Relaxed crystal structures

KCuS (Pnma), relaxed in r2SCAN+rVV10:
{"group": "Pnma", "cell": {"a": 9.05, "b": 4.854, "c": 7.311}, "sites": [["K", "4c", 0.1682, 0.25, 0.6383], ["Cu", "4a", 0, 0, 0], ["S", "4c", 0.0826, 0.25, 0.2191]]}

K2Cu4S3 (P63/mcm), relaxed in r2SCAN+rVV10:
{"group": "P6_3/mcm", "cell": {"a": 6.874, "c": 9.54}, "sites": [["K", "4d", "1/3", "2/3", 0], ["Cu", "2a", 0, 0, 0.25], ["Cu", "6g", 0.3415, 0, 0.25], ["S", "6g", 0.6644, 0, 0.25]]}

Cu2S (P4212), relaxed in r2SCAN+rVV10:
{"group": "P42_12", "cell": {"a": 4.933, "c": 4.009}, "sites": [["Cu", "4e", 0.3116, 0.3116, 0], ["S", "2c", 0, 0.5, 0.3195]]}

Cu2S (P-3m1), relaxed in r2SCAN+rVV10:
{"group": "P-3m1", "cell": {"a": 3.691, "c": 3.538}, "sites": [["Cu", "2d", "1/3", "2/3", 0.2806], ["S", "1a", 0, 0, 0]]}
